Relaxed structures from a DFT study of Te on Se's site in free-standing monolayer 1T-SnSe2

They can include metastable forms and reference structures, such as a clean host or a free molecule. Learned potentials proposed many of the starting structures, and made any amorphous part.

A slab (Se71Sn36Te, charge -2), relaxed in r2SCAN+rVV10:
108
Lattice="22.8928 0 0 -11.4464 19.8258 0 0 0 19" pbc="T T F"
Se 9.538 1.081 7.748
Se -3.835 11.022 7.742
Se 0.019 11.02 7.742
Se 3.8 11.022 7.746
Se -5.726 14.297 7.746
Se -1.91 14.317 7.736
Se 1.912 14.298 7.736
Se -3.801 17.635 7.746
Se -0.016 17.635 7.737
Se 1.894 1.081 7.844
Se 5.712 1.099 7.78
Se 13.357 1.102 7.753
Se 17.183 1.077 7.78
Se -0.023 4.4 7.841
Se 3.826 4.41 7.799
Se 7.611 4.417 7.765
Se 11.463 4.418 7.757
Se 15.244 4.418 7.765
Se 19.101 4.411 7.798
Se -1.902 7.678 7.771
Se 1.903 7.7 7.775
Se 5.725 7.685 7.764
Se 9.538 7.708 7.767
Se 13.353 7.688 7.763
Se 17.165 7.706 7.763
Se 7.652 11.022 7.758
Se 11.428 11.024 7.765
Se 15.274 11.022 7.753
Se 5.727 14.319 7.755
Se 9.542 14.296 7.769
Se 13.35 14.316 7.769
Se -7.655 17.642 7.778
Se 3.84 17.635 7.752
Se 7.619 17.643 7.783
Se 11.465 17.638 7.803
Se 20.998 1.107 7.854
Sn 11.447 -0.002 9.321
Sn 15.261 -0.001 9.338
Sn 9.542 3.301 9.335
Sn 13.349 3.302 9.336
Sn 7.633 6.608 9.347
Sn 11.445 6.608 9.344
Sn 15.258 6.609 9.345
Sn -5.725 9.917 9.331
Sn -1.909 9.914 9.327
Sn 1.908 9.914 9.329
Sn 5.723 9.915 9.335
Sn 9.538 9.911 9.346
Sn 13.353 9.911 9.344
Sn -7.628 13.212 9.334
Sn -3.815 13.216 9.316
Sn 0 13.217 9.312
Sn 3.815 13.216 9.321
Sn 7.628 13.212 9.339
Sn -5.721 16.518 9.333
Sn -1.907 16.52 9.314
Sn 1.908 16.52 9.317
Sn 5.723 16.519 9.34
Sn -3.813 19.823 9.333
Sn 1.937 3.32 9.427
Sn 5.737 3.301 9.359
Sn 17.154 3.304 9.359
Sn 20.953 3.325 9.423
Sn -3.825 6.623 9.354
Sn 0 6.611 9.374
Sn 3.821 6.62 9.357
Sn 11.446 13.211 9.35
Sn -9.53 16.504 9.361
Sn 9.531 16.507 9.365
Sn -7.628 19.822 9.38
Sn 7.629 19.823 9.387
Sn 11.449 19.786 9.427
Se 7.635 2.187 10.922
Se 11.462 2.185 10.91
Se 15.221 2.189 10.925
Se 5.734 5.513 10.929
Se 9.54 5.524 10.921
Se 13.351 5.505 10.918
Se 17.157 5.538 10.931
Se -3.843 8.823 10.917
Se 0.016 8.82 10.922
Se 3.803 8.822 10.92
Se 7.647 8.802 10.922
Se 11.428 8.799 10.925
Se 15.279 8.804 10.919
Se -5.717 12.117 10.904
Se -1.908 12.142 10.897
Se 1.905 12.122 10.897
Se 5.716 12.136 10.911
Se 9.535 12.111 10.921
Se 13.357 12.131 10.922
Se -7.633 15.388 10.923
Se -3.79 15.403 10.9
Se -0.017 15.408 10.893
Se 3.824 15.404 10.905
Se 7.598 15.39 10.928
Se 11.467 15.391 10.937
Se -5.706 18.733 10.927
Se -1.901 18.717 10.899
Se 1.9 18.738 10.904
Se 5.706 18.714 10.931
Se 3.892 2.185 10.97
Se 19.038 2.194 10.97
Se -1.937 5.559 10.96
Se 1.931 5.582 10.967
Se -9.508 18.672 10.966
Se 9.511 18.695 10.974
Te -0.026 2.188 11.264

A slab (Se71Sn36Te, charge -2, net moment 2 μB), relaxed in r2SCAN+rVV10:
108
Lattice="22.8928 0 0 -11.4464 19.8258 0 0 0 19" pbc="T T F"
Se 9.542 1.095 7.749
Se 13.348 1.095 7.74
Se 11.444 4.404 7.738
Se 15.266 4.413 7.749
Se 9.528 7.702 7.74
Se 13.365 7.704 7.738
Se -3.812 11.022 7.743
Se 0 11.01 7.744
Se 3.814 11.02 7.739
Se 7.632 11.013 7.733
Se 11.448 11.026 7.738
Se 15.264 11.016 7.737
Se -5.714 14.319 7.747
Se -1.917 14.315 7.739
Se 1.916 14.313 7.733
Se 5.716 14.316 7.735
Se 9.551 14.319 7.748
Se -0.002 17.633 7.737
Se 3.819 17.625 7.738
Se 5.704 1.095 7.787
Se 17.192 1.095 7.77
Se 20.993 1.104 7.845
Se 0.002 4.401 7.848
Se 3.809 4.4 7.804
Se 7.624 4.412 7.76
Se 19.088 4.401 7.792
Se -1.889 7.695 7.776
Se 1.894 7.694 7.778
Se 5.728 7.699 7.756
Se 17.167 7.703 7.751
Se 13.347 14.32 7.754
Se -7.633 17.645 7.784
Se -3.82 17.626 7.754
Se 7.638 17.644 7.77
Se 11.449 17.634 7.796
Se 1.907 1.103 7.852
Sn 7.634 -0.001 9.343
Sn 11.447 0 9.318
Sn 15.262 -0.001 9.325
Sn 9.543 3.303 9.327
Sn 13.35 3.303 9.319
Sn 17.154 3.303 9.348
Sn 7.635 6.61 9.331
Sn 11.447 6.609 9.317
Sn 15.261 6.61 9.324
Sn -5.724 9.917 9.321
Sn -1.907 9.914 9.331
Sn 1.909 9.914 9.329
Sn 5.726 9.917 9.319
Sn 9.54 9.912 9.315
Sn 13.355 9.912 9.316
Sn -7.627 13.215 9.324
Sn -3.814 13.217 9.319
Sn 0.001 13.218 9.314
Sn 3.816 13.217 9.31
Sn 7.629 13.214 9.314
Sn 11.447 13.214 9.326
Sn -5.721 16.52 9.34
Sn -1.906 16.521 9.32
Sn 1.908 16.521 9.311
Sn 5.723 16.52 9.322
Sn 3.819 -0.001 9.391
Sn 1.939 3.322 9.429
Sn 5.738 3.303 9.365
Sn 20.952 3.323 9.424
Sn -3.821 6.623 9.352
Sn 0.003 6.611 9.383
Sn 3.824 6.622 9.361
Sn -9.53 16.509 9.356
Sn 9.531 16.509 9.35
Sn 7.63 19.823 9.377
Sn 11.448 19.79 9.427
Se 7.658 2.202 10.926
Se 11.449 2.192 10.899
Se 15.238 2.201 10.911
Se 5.75 5.523 10.929
Se 9.539 5.515 10.903
Se 13.359 5.513 10.897
Se 17.146 5.52 10.918
Se -3.827 8.834 10.915
Se 0.001 8.824 10.926
Se 3.829 8.837 10.917
Se 7.636 8.808 10.899
Se 11.447 8.812 10.896
Se 15.258 8.805 10.897
Se -5.713 12.12 10.899
Se -1.914 12.127 10.899
Se 1.918 12.128 10.896
Se 5.715 12.122 10.892
Se 9.545 12.115 10.895
Se 13.347 12.113 10.899
Se -7.619 15.398 10.921
Se -3.807 15.405 10.904
Se 0.004 15.419 10.895
Se 3.811 15.407 10.892
Se 7.617 15.398 10.909
Se 11.445 15.391 10.921
Se -5.712 18.717 10.936
Se -1.889 18.724 10.905
Se 1.897 18.725 10.895
Se 5.714 18.717 10.918
Se 3.874 2.193 10.976
Se 19.016 2.192 10.962
Se -1.929 5.564 10.966
Se 1.929 5.565 10.972
Se -9.502 18.676 10.972
Se 9.499 18.676 10.964
Te -0.002 2.204 11.267

A slab (Se71Sn36Te, charge +2, net moment 2 μB), relaxed in HSE06:
108
Lattice="22.9362 0 0 -11.4681 19.8634 0 0 0 19" pbc="T T F"
Se 18.989 4.486 7.599
Se 1.935 1.09 7.691
Se 21.058 1.13 7.705
Se -0.007 4.372 7.705
Se 3.886 4.448 7.655
Se 7.678 4.428 7.744
Se 15.248 4.422 7.746
Se 17.174 7.757 7.747
Se 13.383 14.31 7.744
Se 11.47 17.583 7.654
Se 5.72 1.105 7.79
Se 9.547 1.103 7.813
Se 13.369 1.104 7.802
Se 17.198 1.108 7.754
Se 11.459 4.416 7.781
Se -1.918 7.725 7.754
Se 1.904 7.725 7.755
Se 5.744 7.744 7.753
Se 9.557 7.734 7.767
Se 13.362 7.734 7.764
Se -3.829 11.044 7.802
Se -0.007 11.04 7.803
Se 3.814 11.04 7.796
Se 7.639 11.039 7.78
Se 11.46 11.03 7.768
Se 15.285 11.042 7.781
Se 9.545 14.327 7.753
Se -5.739 14.354 7.814
Se -1.919 14.354 7.826
Se 1.902 14.351 7.819
Se 5.725 14.35 7.796
Se -7.654 17.667 7.79
Se -3.836 17.664 7.825
Se -0.011 17.658 7.826
Se 3.815 17.659 7.803
Se 7.641 17.662 7.754
Sn 20.833 3.421 9.039
Sn 2.01 3.354 9.118
Sn 11.48 19.755 9.117
Sn 5.799 3.345 9.268
Sn 13.36 3.315 9.349
Sn 17.14 3.319 9.282
Sn -0.004 6.644 9.307
Sn 7.658 6.642 9.324
Sn 11.462 6.628 9.34
Sn 15.267 6.635 9.316
Sn 3.841 6.656 9.288
Sn 19.075 6.67 9.282
Sn 5.732 9.945 9.346
Sn 9.551 9.935 9.343
Sn 13.37 9.932 9.341
Sn 17.188 9.945 9.35
Sn 7.632 13.236 9.346
Sn 11.456 13.221 9.325
Sn 9.536 16.519 9.287
Sn 13.382 16.479 9.268
Sn -7.632 19.856 9.347
Sn 7.623 19.855 9.306
Sn 9.57 3.316 9.355
Sn -1.916 9.947 9.357
Sn 1.905 9.947 9.357
Sn -3.823 13.246 9.384
Sn -0.005 13.25 9.389
Sn 3.812 13.248 9.374
Sn 15.293 13.228 9.356
Sn -5.727 16.546 9.386
Sn -1.912 16.553 9.399
Sn 1.902 16.553 9.388
Sn 5.717 16.55 9.357
Sn -3.814 19.86 9.386
Sn -0.004 19.861 9.384
Sn 3.806 19.859 9.357
Se 19.211 2.245 10.792
Se -1.896 5.414 10.792
Se 1.892 5.434 10.812
Se 17.223 5.505 10.845
Se 9.619 18.818 10.811
Se 3.733 2.233 10.869
Se 7.607 2.227 10.914
Se 11.464 2.216 10.935
Se 15.315 2.216 10.903
Se 5.705 5.503 10.857
Se 9.54 5.524 10.904
Se 13.383 5.523 10.902
Se -3.819 8.802 10.903
Se -0.006 8.797 10.907
Se 3.808 8.803 10.902
Se 7.632 8.825 10.906
Se 11.461 8.832 10.906
Se 15.288 8.821 10.902
Se -5.744 12.137 10.936
Se -1.916 12.129 10.944
Se 1.907 12.13 10.941
Se 5.731 12.14 10.926
Se 13.366 12.149 10.905
Se 9.552 12.151 10.906
Se -7.682 15.472 10.915
Se 3.828 15.457 10.94
Se 7.66 15.474 10.902
Se 11.466 15.481 10.858
Se -9.625 18.825 10.869
Se -5.765 18.777 10.937
Se 1.918 18.769 10.944
Se 5.758 18.78 10.906
Se -3.835 15.452 10.958
Se -0.003 15.451 10.96
Se -1.92 18.769 10.958
Te 0.493 1.922 11.401

A slab (Se71Sn36Te, charge +1, net moment 1 μB), relaxed in HSE06:
108
Lattice="22.9362 0 0 -11.4681 19.8634 0 0 0 19" pbc="T T F"
Se -0.001 4.421 7.747
Se 3.876 4.436 7.764
Se 19.063 4.435 7.769
Se -1.921 7.744 7.792
Se 1.921 7.743 7.793
Se 5.755 7.734 7.834
Se 17.181 7.734 7.834
Se -3.832 11.045 7.839
Se 3.832 11.045 7.84
Se 0 11.054 7.828
Se 9.558 14.325 7.849
Se 13.379 14.325 7.848
Se 1.876 1.081 7.854
Se 5.715 1.107 7.876
Se 9.552 1.111 7.891
Se 13.385 1.111 7.892
Se 17.223 1.107 7.878
Se 21.059 1.082 7.857
Se 7.661 4.415 7.86
Se 11.468 4.413 7.887
Se 15.276 4.415 7.861
Se 9.563 7.718 7.874
Se 13.373 7.718 7.874
Se 7.653 11.027 7.858
Se 11.468 11.018 7.868
Se 15.283 11.027 7.857
Se -5.737 14.349 7.853
Se 5.738 14.349 7.854
Se -1.914 14.362 7.855
Se 1.914 14.361 7.855
Se 11.468 17.641 7.85
Se -7.65 17.658 7.855
Se -3.828 17.67 7.871
Se 0 17.671 7.875
Se 3.829 17.67 7.871
Se 7.651 17.659 7.856
Sn 1.965 3.369 9.24
Sn 20.976 3.369 9.25
Sn -0.001 6.658 9.332
Sn 5.752 3.32 9.397
Sn 17.186 3.321 9.399
Sn 7.651 6.626 9.427
Sn 15.285 6.626 9.427
Sn -3.834 6.656 9.36
Sn 3.833 6.656 9.36
Sn -5.735 9.942 9.412
Sn 5.735 9.941 9.412
Sn 9.557 9.926 9.437
Sn 13.38 9.927 9.437
Sn -1.911 9.953 9.383
Sn 1.911 9.953 9.384
Sn -7.641 13.232 9.417
Sn -3.822 13.25 9.413
Sn 3.822 13.25 9.414
Sn 7.641 13.232 9.417
Sn 11.468 13.223 9.423
Sn 0 13.256 9.411
Sn -5.735 16.548 9.424
Sn 5.735 16.548 9.424
Sn 9.551 16.515 9.408
Sn 13.385 16.515 9.408
Sn -1.911 16.557 9.433
Sn 1.912 16.557 9.433
Sn -7.656 19.845 9.432
Sn 7.657 19.846 9.435
Sn 11.469 19.79 9.448
Sn -3.825 19.859 9.447
Sn 3.826 19.859 9.448
Sn 11.469 -0.002 9.452
Sn 9.56 3.312 9.45
Sn 13.377 3.312 9.45
Sn 11.468 6.62 9.451
Se -1.903 5.509 10.88
Se 1.9 5.502 10.878
Se 0 8.822 10.931
Se 3.723 2.227 10.953
Se 7.611 2.212 11.004
Se 11.468 2.206 11.02
Se 15.325 2.212 11.004
Se 19.21 2.227 10.958
Se 5.698 5.512 10.953
Se 9.544 5.515 11.007
Se 13.391 5.515 11.007
Se 17.237 5.513 10.955
Se -3.808 8.825 10.953
Se 3.807 8.823 10.953
Se 7.629 8.822 10.989
Se 11.468 8.824 11.006
Se 15.307 8.822 10.99
Se -5.727 12.135 10.98
Se -1.909 12.138 10.968
Se 1.909 12.138 10.968
Se 5.727 12.135 10.981
Se 9.551 12.133 10.99
Se 13.385 12.134 10.99
Se -7.641 15.435 10.981
Se 7.642 15.435 10.981
Se 11.468 15.433 10.975
Se -3.826 15.451 10.987
Se 0 15.45 10.99
Se 3.826 15.451 10.987
Se -9.546 18.707 10.991
Se 9.547 18.706 10.993
Se -5.748 18.765 10.997
Se -1.916 18.76 11.008
Se 1.917 18.76 11.008
Se 5.748 18.764 10.998
Te -0.009 2.194 11.253

A slab (Se71Sn36Te, charge +1, net moment 1 μB), relaxed in HSE06:
108
Lattice="22.9362 0 0 -11.4681 19.8634 0 0 0 19" pbc="T T F"
Se 1.936 1.155 7.57
Se 3.93 4.509 7.58
Se 9.527 14.186 7.575
Se 13.366 14.303 7.645
Se -7.601 17.638 7.6
Se 11.426 17.595 7.557
Se 5.756 1.123 7.658
Se 7.681 4.432 7.718
Se 9.544 7.722 7.745
Se 13.375 7.724 7.746
Se 11.469 10.99 7.707
Se 15.292 11.014 7.732
Se -5.702 14.33 7.711
Se -3.79 17.642 7.721
Se 9.581 1.108 7.752
Se 13.384 1.093 7.8
Se 11.46 4.41 7.755
Se 15.269 4.425 7.766
Se -1.895 7.7 7.838
Se 1.88 7.708 7.82
Se 17.2 7.723 7.778
Se 5.743 7.758 7.765
Se -3.799 11.018 7.782
Se 0.006 11.019 7.823
Se 3.822 11.042 7.832
Se 7.611 11.007 7.766
Se -1.888 14.337 7.786
Se 1.938 14.358 7.835
Se 5.73 14.381 7.831
Se 0.04 17.652 7.804
Se 17.22 1.097 7.862
Se 20.934 1.172 7.859
Se -0.081 4.322 7.894
Se 19.121 4.404 7.853
Se 3.865 17.659 7.866
Se 7.721 17.795 7.94
Sn 2.107 3.418 9.007
Sn 9.564 16.295 9.016
Sn -11.402 19.79 9.025
Sn -9.513 16.521 9.139
Sn -7.607 19.84 9.149
Sn 5.782 3.314 9.235
Sn 11.49 13.187 9.224
Sn -5.711 16.541 9.244
Sn 9.555 3.309 9.316
Sn 13.339 3.315 9.34
Sn 7.652 6.626 9.314
Sn 11.459 6.623 9.322
Sn 3.846 6.662 9.322
Sn 15.264 6.651 9.33
Sn -5.735 9.938 9.328
Sn 9.553 9.915 9.31
Sn 13.379 9.928 9.302
Sn -7.626 13.231 9.264
Sn -3.811 13.238 9.327
Sn 7.612 13.19 9.33
Sn -1.898 16.548 9.339
Sn -3.806 19.853 9.279
Sn 11.468 -0.001 9.352
Sn 15.275 0.017 9.416
Sn 17.104 3.367 9.364
Sn -0.009 6.62 9.422
Sn 19.085 6.642 9.389
Sn -1.908 9.933 9.382
Sn 1.907 9.937 9.395
Sn 5.731 9.927 9.372
Sn 0.005 13.242 9.386
Sn 3.819 13.247 9.404
Sn 1.92 16.553 9.406
Sn 19.067 0.147 9.539
Sn 20.9 3.328 9.532
Sn 5.744 16.565 9.45
Se 3.713 2.199 10.712
Se 11.423 15.528 10.709
Se -9.549 18.743 10.668
Se 1.911 5.379 10.848
Se 5.724 5.479 10.845
Se 9.592 12.163 10.839
Se 13.359 12.176 10.837
Se -7.667 15.474 10.784
Se -5.778 18.764 10.792
Se 7.6 2.205 10.852
Se 11.423 2.211 10.906
Se 15.218 2.246 10.942
Se 9.533 5.51 10.882
Se 13.362 5.532 10.893
Se 17.136 5.569 10.928
Se -3.833 8.848 10.932
Se 3.828 8.807 10.942
Se 7.651 8.819 10.901
Se 11.467 8.849 10.876
Se 15.265 8.863 10.888
Se -1.925 12.14 10.931
Se 5.745 12.131 10.948
Se -5.74 12.154 10.875
Se -3.849 15.46 10.868
Se -0.005 15.458 10.943
Se 7.771 15.481 10.858
Se -1.924 18.762 10.892
Se 18.886 2.347 11.048
Se -1.913 5.545 11.015
Se 0.005 8.821 10.966
Se 1.921 12.137 10.964
Se 3.837 15.446 10.986
Se 1.902 18.762 10.958
Se 5.771 18.772 11.031
Se 9.765 19.386 11.197
Te -0.427 1.748 11.443

A slab (Se71Sn36Te), relaxed in HSE06:
108
Lattice="22.9362 0 0 -11.4681 19.8634 0 0 0 19" pbc="T T F"
Se 5.722 1.104 7.778
Se 9.557 1.103 7.758
Se 13.384 1.103 7.772
Se 17.21 1.104 7.805
Se 3.811 4.413 7.806
Se 7.643 4.416 7.765
Se 11.471 4.415 7.763
Se 15.294 4.413 7.782
Se 19.118 4.41 7.824
Se -1.909 7.717 7.802
Se 1.901 7.719 7.798
Se 5.73 7.727 7.773
Se 9.556 7.726 7.764
Se 13.381 7.723 7.768
Se 17.203 7.721 7.781
Se -3.821 11.032 7.769
Se -0.001 11.032 7.779
Se 3.818 11.036 7.775
Se 7.643 11.037 7.768
Se 11.466 11.036 7.765
Se 15.29 11.032 7.763
Se -5.734 14.345 7.758
Se -1.909 14.344 7.764
Se 1.911 14.346 7.773
Se 9.553 14.349 7.776
Se 13.376 14.346 7.767
Se 5.731 14.35 7.777
Se -7.653 17.665 7.779
Se -3.824 17.657 7.76
Se 0.003 17.655 7.765
Se 3.825 17.659 7.783
Se 7.645 17.667 7.802
Se 11.462 17.666 7.81
Se 1.888 1.116 7.855
Se 21.035 1.115 7.868
Se -0.006 4.397 7.866
Sn 7.647 0 9.322
Sn 11.467 0 9.325
Sn 15.287 0 9.348
Sn 5.749 3.311 9.341
Sn 9.56 3.31 9.321
Sn 13.374 3.31 9.333
Sn 7.648 6.624 9.33
Sn 11.467 6.622 9.326
Sn 15.286 6.624 9.341
Sn -5.737 9.936 9.332
Sn -1.914 9.934 9.344
Sn 1.91 9.935 9.345
Sn 5.734 9.937 9.333
Sn 9.556 9.932 9.328
Sn 13.378 9.932 9.327
Sn -7.643 13.239 9.322
Sn -3.823 13.243 9.323
Sn -0.002 13.243 9.334
Sn 3.82 13.243 9.337
Sn 7.64 13.239 9.335
Sn 11.466 13.239 9.332
Sn -9.551 16.539 9.344
Sn -5.734 16.551 9.322
Sn -1.912 16.553 9.323
Sn 1.909 16.553 9.336
Sn 5.73 16.552 9.349
Sn 3.824 -0.001 9.363
Sn 19.109 -0.001 9.389
Sn 1.943 3.331 9.419
Sn 17.184 3.311 9.366
Sn 20.991 3.33 9.432
Sn -3.833 6.635 9.364
Sn -0.002 6.625 9.385
Sn 3.83 6.637 9.352
Sn 9.546 16.539 9.356
Sn 11.466 19.825 9.421
Se 3.879 2.207 10.935
Se 7.664 2.205 10.89
Se 11.462 2.207 10.889
Se 15.264 2.207 10.912
Se 5.747 5.523 10.901
Se 9.558 5.517 10.886
Se 13.37 5.519 10.895
Se 17.185 5.528 10.918
Se 1.941 5.563 10.947
Se -0.002 8.845 10.919
Se 3.832 8.846 10.906
Se 7.648 8.83 10.891
Se 11.467 8.828 10.888
Se 15.285 8.835 10.895
Se -3.836 8.851 10.909
Se -5.736 12.143 10.888
Se -1.916 12.146 10.896
Se 1.909 12.144 10.901
Se 5.733 12.138 10.898
Se 9.556 12.134 10.893
Se 13.381 12.137 10.888
Se -7.633 15.433 10.891
Se -3.823 15.449 10.884
Se 3.815 15.447 10.903
Se 7.634 15.43 10.91
Se 11.47 15.435 10.904
Se -0.006 15.452 10.893
Se -9.528 18.711 10.937
Se -5.721 18.752 10.896
Se -1.912 18.759 10.885
Se 1.901 18.759 10.899
Se 5.718 18.752 10.924
Se 19.056 2.21 10.958
Se -1.942 5.567 10.956
Se 9.533 18.711 10.951
Te 0.003 2.205 11.242

A slab (Se71Sn36Te, charge +2), relaxed in rev-vdW-DF2:
108
Lattice="23.0873 0 0 -11.5437 19.9942 0 0 0 19" pbc="T T F"
Se 1.927 1.144 7.535
Se 11.513 17.726 7.527
Se 5.808 1.123 7.606
Se 3.938 4.534 7.555
Se 9.583 14.295 7.555
Se 13.472 14.389 7.607
Se -7.653 17.746 7.558
Se 9.645 1.103 7.699
Se 11.54 4.444 7.697
Se 7.722 4.455 7.659
Se 15.37 4.453 7.724
Se 5.761 7.803 7.722
Se 9.611 7.775 7.686
Se 13.46 7.772 7.697
Se 17.325 7.769 7.748
Se 7.661 11.094 7.726
Se 11.544 11.067 7.661
Se 15.403 11.087 7.696
Se -5.74 14.411 7.679
Se -3.805 17.756 7.681
Se 13.487 1.097 7.762
Se 17.332 1.096 7.832
Se 21.098 1.176 7.85
Se 19.253 4.439 7.825
Se -1.919 7.744 7.822
Se 1.891 7.755 7.8
Se -3.822 11.084 7.759
Se 0.009 11.094 7.807
Se 3.839 11.116 7.807
Se -1.89 14.423 7.76
Se 1.946 14.446 7.816
Se 5.776 14.483 7.81
Se 0.043 17.761 7.771
Se 3.894 17.786 7.844
Se -0.103 4.356 7.863
Se 7.755 17.92 7.901
Sn 2.097 3.427 9.027
Sn 9.628 16.427 9.035
Sn -11.468 19.914 9.034
Sn -9.566 16.616 9.138
Sn -7.644 19.966 9.138
Sn 5.816 3.331 9.217
Sn 11.565 13.276 9.222
Sn -5.742 16.643 9.244
Sn 9.616 3.329 9.292
Sn 13.423 3.339 9.328
Sn 3.867 6.7 9.323
Sn 7.7 6.668 9.29
Sn 11.531 6.666 9.3
Sn 15.36 6.695 9.326
Sn -5.772 9.999 9.338
Sn 9.615 9.981 9.293
Sn 13.466 9.992 9.294
Sn -7.67 13.309 9.267
Sn -3.832 13.32 9.339
Sn 7.668 13.282 9.333
Sn -1.906 16.653 9.344
Sn -3.823 19.979 9.267
Sn 0.002 19.991 9.349
Sn 15.372 0.02 9.428
Sn 17.212 3.389 9.367
Sn -0.015 6.664 9.446
Sn 19.204 6.687 9.405
Sn -1.922 9.997 9.406
Sn 1.917 10.002 9.417
Sn 5.768 9.992 9.372
Sn 0.006 13.328 9.406
Sn 3.844 13.335 9.423
Sn 1.933 16.661 9.422
Sn 19.186 0.136 9.549
Sn 21.037 3.358 9.541
Sn 5.779 16.678 9.468
Se 3.746 2.201 10.746
Se -9.622 18.867 10.691
Se -7.714 15.564 10.824
Se 11.515 15.638 10.752
Se -5.803 18.89 10.823
Se 7.642 2.208 10.869
Se 11.494 2.232 10.93
Se 1.927 5.406 10.9
Se 5.755 5.509 10.868
Se 9.597 5.549 10.896
Se 13.437 5.568 10.918
Se 7.707 8.872 10.925
Se 11.534 8.897 10.897
Se 15.36 8.92 10.926
Se -5.787 12.23 10.922
Se 9.65 12.239 10.872
Se 13.452 12.263 10.872
Se -3.87 15.562 10.913
Se 7.824 15.586 10.907
Se -1.944 18.889 10.926
Se 15.31 2.26 10.98
Se 17.247 5.605 10.971
Se -3.866 8.898 10.99
Se 0.005 8.878 11.028
Se 3.85 8.853 10.987
Se -1.935 12.225 10.988
Se 1.927 12.217 11.021
Se 5.795 12.217 10.992
Se -0.01 15.556 10.995
Se 3.865 15.551 11.043
Se 1.915 18.894 11.006
Se 19.017 2.363 11.092
Se -1.943 5.576 11.07
Se 5.795 18.899 11.083
Se 9.863 19.482 11.213
Te -0.4 1.763 11.473

A slab (Se71Sn36Te, charge +1, net moment 1 μB), relaxed in rev-vdW-DF2:
108
Lattice="23.0873 0 0 -11.5437 19.9942 0 0 0 19" pbc="T T F"
Se 5.774 1.113 7.745
Se 9.625 1.112 7.749
Se -5.769 14.435 7.749
Se -7.696 17.77 7.744
Se -3.838 17.768 7.748
Se 1.924 1.112 7.762
Se 13.475 1.105 7.76
Se 17.323 1.106 7.779
Se 21.166 1.124 7.806
Se -0.009 4.436 7.807
Se 15.386 4.447 7.751
Se 19.238 4.445 7.773
Se 3.866 4.463 7.755
Se 7.701 4.459 7.759
Se 11.539 4.453 7.754
Se -1.915 7.773 7.782
Se 1.92 7.773 7.805
Se 5.776 7.788 7.789
Se 9.612 7.786 7.781
Se 13.456 7.782 7.762
Se 17.31 7.779 7.752
Se -3.839 11.105 7.762
Se 0.011 11.101 7.797
Se 3.848 11.107 7.814
Se 7.693 11.109 7.801
Se 11.531 11.108 7.78
Se 15.382 11.107 7.755
Se -1.908 14.432 7.77
Se 1.935 14.434 7.801
Se 5.772 14.44 7.812
Se 9.612 14.43 7.786
Se 13.457 14.428 7.757
Se 11.537 17.75 7.753
Se 0.015 17.763 7.769
Se 3.859 17.767 7.794
Se 7.696 17.777 7.802
Sn 1.971 3.345 9.339
Sn 13.461 3.333 9.35
Sn -5.762 16.657 9.344
Sn 11.557 19.948 9.339
Sn -3.839 19.988 9.344
Sn 15.387 0.002 9.383
Sn 19.232 0.005 9.403
Sn 5.796 3.328 9.353
Sn 9.626 3.329 9.354
Sn 17.292 3.34 9.364
Sn 21.12 3.358 9.402
Sn -0.008 6.669 9.407
Sn 3.86 6.677 9.385
Sn 7.699 6.667 9.391
Sn 11.542 6.666 9.373
Sn 15.384 6.669 9.356
Sn 19.221 6.682 9.366
Sn -5.775 10.003 9.351
Sn -1.928 10.001 9.386
Sn 1.922 10.002 9.416
Sn 5.772 10.003 9.408
Sn 9.617 9.999 9.403
Sn 13.466 9.998 9.373
Sn -7.689 13.326 9.353
Sn -3.845 13.33 9.357
Sn 0 13.331 9.399
Sn 3.845 13.331 9.418
Sn 7.692 13.327 9.406
Sn 11.544 13.326 9.388
Sn -9.603 16.643 9.351
Sn 9.616 16.646 9.381
Sn -1.92 16.66 9.363
Sn 1.923 16.662 9.398
Sn 5.767 16.662 9.413
Sn -7.679 19.984 9.351
Sn 0.001 19.992 9.356
Se -5.765 18.88 10.949
Se 3.869 2.222 10.955
Se 7.705 2.213 10.956
Se 11.544 2.223 10.958
Se 15.374 2.231 10.968
Se 19.192 2.235 10.994
Se 1.931 5.542 10.995
Se 5.768 5.538 10.976
Se 9.621 5.543 10.973
Se -1.96 5.587 10.995
Se 13.467 5.552 10.961
Se 17.303 5.561 10.962
Se -3.865 8.897 10.97
Se -0.008 8.886 11.004
Se 3.848 8.879 11.011
Se 7.694 8.881 11.001
Se 11.548 8.884 10.981
Se 15.393 8.888 10.961
Se -5.773 12.219 10.959
Se -1.935 12.221 10.983
Se 1.918 12.221 11.013
Se 5.773 12.219 11.018
Se 9.624 12.224 10.999
Se 13.477 12.224 10.971
Se -7.684 15.547 10.954
Se -3.851 15.552 10.958
Se -0.01 15.558 10.989
Se 3.844 15.557 11.011
Se 7.703 15.555 11.008
Se 11.555 15.563 10.973
Se -9.609 18.863 10.954
Se -1.926 18.887 10.958
Se 1.917 18.893 10.981
Se 5.768 18.891 11
Se 9.632 18.882 10.993
Te 0 2.221 11.256
